Relaxed point defects in Bi2TeSe2 (R-3m)

Each is one defect in a periodic cell, named by the atoms that it adds and removes. Nearby atoms may have rearranged, and its site needn't be the most stable one. Unless it was free, the lattice is the bulk crystal's, which may come from another functional.

One interstitial Bi atom (Bi21Se20Te10, charge +3), relaxed in r2SCAN+rVV10:
51
Lattice="8.4707 -7.3358 0 -2.1177 -6.1132 9.9585 -2.1177 -8.5585 -9.9585" pbc="T T T"
Bi -0.1 -9.882 -7.87
Bi 1.997 -13.397 -7.822
Se -0.044 -7.239 -6.622
Se 4.261 -14.634 -6.528
Se -2.148 -11.028 -6.273
Se 2.003 -11.034 -6.279
Bi 6.357 -13.451 -4.982
Se 2.237 -8.533 -3.681
Se 2.06 -15.889 -3.637
Se 0.051 -12.228 -3.634
Se -2.094 -8.504 -3.377
Se -0.018 -4.934 -3.436
Se 4.283 -12.328 -3.341
Bi -2.15 -13.392 -2.205
Bi 0.204 -9.816 -2.154
Bi -0.024 -2.382 -2.17
Bi 4.108 -17.125 -2.103
Bi 4.34 -9.685 -2.091
Bi 2.243 -6.17 -2.139
Bi 2.014 -13.545 -2.026
Bi 6.361 -13.515 -1.549
Te 1.981 -18.285 -0.101
Te -2.043 -10.941 -0.124
Te -0.068 -14.666 0.019
Te 2.191 -11.016 -0.019
Te 4.293 -7.345 -0.037
Te 2.068 -3.66 0.032
Te 4.166 -14.741 0.122
Te 6.375 -10.955 0.101
Te 0.145 -7.396 0.103
Bi 4.23 -19.496 1.546
Bi 0.108 -12.135 2.022
Bi -1.986 -8.557 2.102
Bi 1.918 -15.865 2.153
Bi 4.273 -12.286 2.203
Bi 2.241 -8.604 2.221
Bi 6.379 -8.629 2.166
Bi 0.017 -4.935 2.187
Se 4.217 -17.175 3.377
Se 2.072 -13.451 3.631
Se 0.066 -9.79 3.633
Se 6.358 -13.512 3.665
Se 4.306 -9.831 3.708
Se 2.136 -6.139 3.679
Se 4.27 -14.649 6.271
Se 2.104 -10.982 6.277
Se 6.356 -10.945 6.292
Se -0.065 -7.29 6.251
Bi 2.004 -8.517 7.734
Bi 4.224 -12.183 7.77
Te 6.337 -13.503 9.854

One interstitial Bi atom (Bi21Se20Te10, charge +4, atomic moments summing to 0.6 μB), loosely relaxed in r2SCAN+rVV10:
51
Lattice="8.4707 -7.3358 0 -2.1177 -6.1132 9.9585 -2.1177 -8.5585 -9.9585" pbc="T T T"
Te 6.344 -15.893 -9.922
Bi -0.061 -9.863 -7.891
Bi 6.382 -13.84 -7.614
Bi 2.051 -13.532 -7.621
Se -2.143 -11.018 -6.351
Se 4.222 -14.831 -6.218
Se 0.054 -7.471 -6.222
Se 1.927 -11.03 -6.136
Se -2.054 -8.529 -3.78
Se 2.09 -15.848 -3.749
Se 4.245 -12.164 -3.66
Se 0.074 -4.802 -3.726
Se -0.039 -12.201 -3.624
Se 2.178 -8.53 -3.627
Bi 4.247 -17.102 -2.627
Bi 6.414 -13.392 -2.276
Bi -2.158 -13.472 -2.163
Bi 2.103 -13.403 -2.172
Bi 0.061 -9.747 -2.161
Bi 2.144 -6.099 -2.162
Bi 4.244 -9.781 -2.083
Bi 0.001 -2.5 -2.114
Te 4.342 -14.292 -0.072
Te 1.788 -18.63 -0.02
Te 0.027 -14.648 0.04
Te -1.906 -11.09 -0.022
Te 6.333 -11.063 0.025
Te 2.104 -11.025 0.037
Te 0.018 -7.316 -0.017
Te 4.251 -7.286 -0.006
Te 2.171 -3.685 0.028
Bi 4.094 -17.059 0.638
Bi 6.336 -8.641 2.072
Bi 2.187 -8.539 2.068
Bi 0.051 -4.857 2.109
Bi 0.01 -12.179 2.25
Bi 4.247 -12.158 2.269
Bi -1.77 -8.357 2.338
Bi 1.724 -15.742 2.453
Se 4.262 -17.087 3.451
Se 6.437 -13.353 3.746
Se 0.154 -9.73 3.747
Se 4.227 -9.728 3.668
Se 2.032 -6.187 3.702
Se 2.05 -13.392 3.812
Se 6.366 -11.032 6.172
Se 4.255 -14.795 6.298
Se 2.147 -10.992 6.312
Se -0.047 -7.351 6.336
Bi 4.222 -12.321 7.703
Bi 2.082 -8.523 7.807

One interstitial Bi atom (Bi21Se20Te10, charge +2, atomic moments summing to 0.7 μB), relaxed in r2SCAN+rVV10:
51
Lattice="8.4707 -7.3358 0 -2.1177 -6.1132 9.9585 -2.1177 -8.5585 -9.9585" pbc="T T T"
Bi 2.003 -13.424 -7.824
Bi -0.072 -9.885 -7.848
Se -0.008 -7.263 -6.601
Se 4.237 -14.672 -6.518
Se -2.149 -11.037 -6.276
Se 2.024 -11.04 -6.282
Bi 6.356 -13.451 -4.981
Se 2.216 -8.527 -3.679
Se 2.081 -15.895 -3.628
Se 0.029 -12.246 -3.628
Se 4.247 -12.303 -3.36
Se -2.098 -8.572 -3.404
Se 0.004 -4.893 -3.444
Bi -2.153 -13.405 -2.166
Bi 0.166 -9.824 -2.171
Bi -0.011 -2.368 -2.165
Bi 4.122 -17.158 -2.097
Bi 4.312 -9.681 -2.114
Bi 2.237 -6.144 -2.138
Bi 2.005 -13.546 -2.032
Bi 6.359 -13.506 -1.626
Te 1.989 -18.299 -0.07
Te -2.047 -10.939 -0.097
Te -0.077 -14.664 0.012
Te 2.201 -11.017 -0.012
Te 4.279 -7.348 -0.025
Te 2.078 -3.659 0.02
Te 4.172 -14.741 0.094
Te 6.379 -10.967 0.072
Te 0.138 -7.382 0.069
Bi 4.236 -19.509 1.623
Bi 0.118 -12.136 2.03
Bi -1.999 -8.523 2.094
Bi 1.957 -15.855 2.169
Bi 4.276 -12.276 2.166
Bi 2.223 -8.599 2.202
Bi 6.367 -8.64 2.164
Bi 0.016 -4.929 2.163
Se 4.221 -17.108 3.4
Se 2.094 -13.435 3.627
Se 0.045 -9.784 3.624
Se 6.373 -13.491 3.653
Se 4.295 -9.845 3.691
Se 2.119 -6.153 3.671
Se 4.271 -14.642 6.273
Se 2.121 -10.967 6.285
Se 6.341 -10.966 6.304
Se -0.055 -7.277 6.267
Bi 4.225 -12.191 7.792
Bi 2.02 -8.52 7.753
Te 6.33 -13.489 9.886

Se in place of one Bi atom (Bi19Se21Te10, charge +1), relaxed in r2SCAN+rVV10:
50
Lattice="8.4707 -7.3358 0 -2.1177 -6.1132 9.9585 -2.1177 -8.5585 -9.9585" pbc="T T T"
Te 6.332 -15.864 -9.942
Bi 2.147 -13.443 -7.809
Bi 0.005 -9.818 -7.793
Se 4.245 -14.669 -6.319
Se -2.13 -11.048 -6.314
Se 2.133 -11.008 -6.321
Se -0.013 -7.348 -6.336
Se 2.104 -15.897 -3.616
Se 0.05 -12.243 -3.6
Se 4.271 -12.196 -3.636
Se -2.099 -8.56 -3.62
Se 2.12 -8.536 -3.609
Se -0.002 -4.858 -3.612
Bi 4.221 -17.134 -2.155
Bi -2.129 -13.448 -2.089
Bi 2.129 -13.436 -2.129
Bi 6.353 -13.42 -2.135
Bi 0.007 -9.775 -2.133
Bi 4.237 -9.764 -2.094
Bi 2.104 -6.097 -2.119
Bi -0.023 -2.437 -2.091
Te 2.109 -18.327 0.005
Te 0.015 -14.656 0.043
Te 2.135 -11.033 0.026
Te 6.358 -11.002 0.007
Te 4.213 -7.338 0.029
Te 2.09 -3.678 0.031
Te 4.323 -14.739 0.059
Te -2.124 -10.917 0.068
Te -0.071 -7.395 0.081
Se -2.107 -8.553 1.944
Bi 4.277 -19.55 2.109
Bi 2.158 -15.868 2.115
Bi 4.217 -12.263 2.109
Bi -0.041 -12.208 2.111
Bi 2.109 -8.545 2.119
Bi 0.018 -4.934 2.116
Bi 6.343 -8.574 2.173
Se 4.489 -16.967 3.468
Se 6.359 -13.799 3.453
Se -0.273 -9.621 3.466
Se 2.1 -13.439 3.614
Se 4.219 -9.824 3.635
Se 2.124 -6.129 3.622
Se 6.353 -11.053 6.326
Se 2.035 -10.968 6.334
Se 4.231 -14.65 6.364
Se 0.002 -7.264 6.381
Bi 4.213 -12.221 7.856
Bi 2.106 -8.54 7.869

Bi in place of one Se atom (Bi21Se19Te10, charge -1), relaxed in r2SCAN+rVV10:
50
Lattice="8.4707 -7.3358 0 -2.1177 -6.1132 9.9585 -2.1177 -8.5585 -9.9585" pbc="T T T"
Bi 2.14 -13.423 -7.842
Bi 0.017 -9.801 -7.836
Se 4.224 -14.615 -6.358
Se 0.007 -7.334 -6.352
Se -2.099 -11.077 -6.348
Se 2.108 -10.981 -6.334
Bi -2.109 -8.549 -4.102
Se 2.095 -15.864 -3.617
Se 0.024 -12.255 -3.629
Se 4.218 -12.176 -3.62
Se 2.174 -8.535 -3.615
Se 0.029 -4.851 -3.611
Bi 4.238 -17.095 -2.21
Bi 6.347 -13.468 -2.228
Bi -0.019 -9.778 -2.231
Bi -2.127 -13.428 -2.099
Bi 2.124 -13.437 -2.089
Bi 4.24 -9.782 -2.074
Bi 2.108 -6.117 -2.101
Bi -0.01 -2.435 -2.078
Te 4.235 -21.985 0.017
Te 0.003 -14.674 0.007
Te 4.259 -14.685 0.011
Te -2.1 -11.003 -0.018
Te 0 -7.37 -0.002
Te 4.231 -7.328 0.047
Te 2.095 -3.662 0.01
Te 2.071 -18.354 0.06
Te 2.176 -11.042 0.065
Te 6.369 -10.958 0.084
Bi 4.238 -19.536 2.093
Bi 2.149 -15.881 2.116
Bi 0.031 -12.204 2.095
Bi 4.223 -12.232 2.104
Bi -2.104 -8.562 2.124
Bi 2.124 -8.559 2.13
Bi 6.35 -8.629 2.11
Bi 0.002 -4.987 2.114
Se 4.235 -17.114 3.63
Se 2.117 -13.456 3.626
Se 6.377 -13.516 3.637
Se 0.001 -9.812 3.626
Se 4.239 -9.801 3.64
Se 2.1 -6.166 3.633
Se 6.336 -11.024 6.347
Se 4.229 -14.65 6.375
Se 2.113 -10.994 6.37
Se -0.005 -7.339 6.372
Bi 4.22 -12.219 7.882
Bi 2.105 -8.547 7.867
